Relaxed crystal structures

CdIn4As4Se (Pmn21), relaxed in r2SCAN:
{"group": "Pmn2_1", "cell": {"a": 4.318, "b": 21.617, "c": 6.112}, "sites": [["Cd", "2a", 0, 0.0534, 0], ["In", "2a", 0, 0.2501, -0.0194], ["In", "2a", 0, 0.4502, -0.0179], ["In", "2a", 0, 0.6498, -0.0176], ["In", "2a", 0, 0.8458, -0.0039], ["As", "2a", 0, 0.1492, 0.7393], ["As", "2a", 0, 0.3504, 0.7323], ["As", "2a", 0, 0.55, 0.7319], ["As", "2a", 0, 0.7496, 0.7308], ["Se", "2a", 0, 0.9495, 0.759]]}

CdInAsTe (R3m), relaxed in r2SCAN:
{"group": "R3m", "cell": {"a": 4.438, "c": 22.253}, "sites": [["Cd", "3a", 0, 0, 0], ["In", "3a", 0, 0, 0.4859], ["As", "3a", 0, 0, 0.1178], ["Te", "3a", 0, 0, 0.6144]]}
